Relaxed crystal structures

Os3Ir2Cu (P-6m2), relaxed in r2SCAN:
{"group": "P-6m2", "cell": {"a": 2.725, "c": 12.877}, "sites": [["Cu", "1a", 0, 0, 0], ["Ir", "2h", "1/3", "2/3", 0.1661], ["Os", "2g", 0, 0, 0.3338], ["Os", "1d", "1/3", "2/3", 0.5]]}

Re2Ir3Cu (Amm2), relaxed in r2SCAN:
{"group": "Amm2", "cell": {"a": 4.35, "b": 2.733, "c": 14.099}, "sites": [["Cu", "2a", 0, 0, 0], ["Ir", "2a", 0, 0, 0.3339], ["Ir", "2a", 0, 0, 0.6654], ["Re", "2b", 0.5, 0, 0.1084], ["Ir", "2b", 0.5, 0, 0.4486], ["Re", "2b", 0.5, 0, 0.7792]]}

Ru2CuBe3 (P-3m1), relaxed in r2SCAN:
{"group": "P-3m1", "cell": {"a": 3.918, "c": 4.607}, "sites": [["Cu", "1a", 0, 0, 0], ["Be", "1b", 0, 0, 0.5], ["Ru", "2d", "1/3", "2/3", 0.2909], ["Be", "2d", "1/3", "2/3", 0.7852]]}

Fe2CuBe3 (C2/m), relaxed in r2SCAN:
{"group": "C2/m", "cell": {"a": 6.819, "b": 3.668, "c": 4.643, "beta": 96.97}, "sites": [["Fe", "4i", 0.3283, 0, 0.653], ["Cu", "2a", 0, 0, 0], ["Be", "2c", 0, 0, 0.5], ["Be", "4i", 0.337, 0, 0.1586]]}
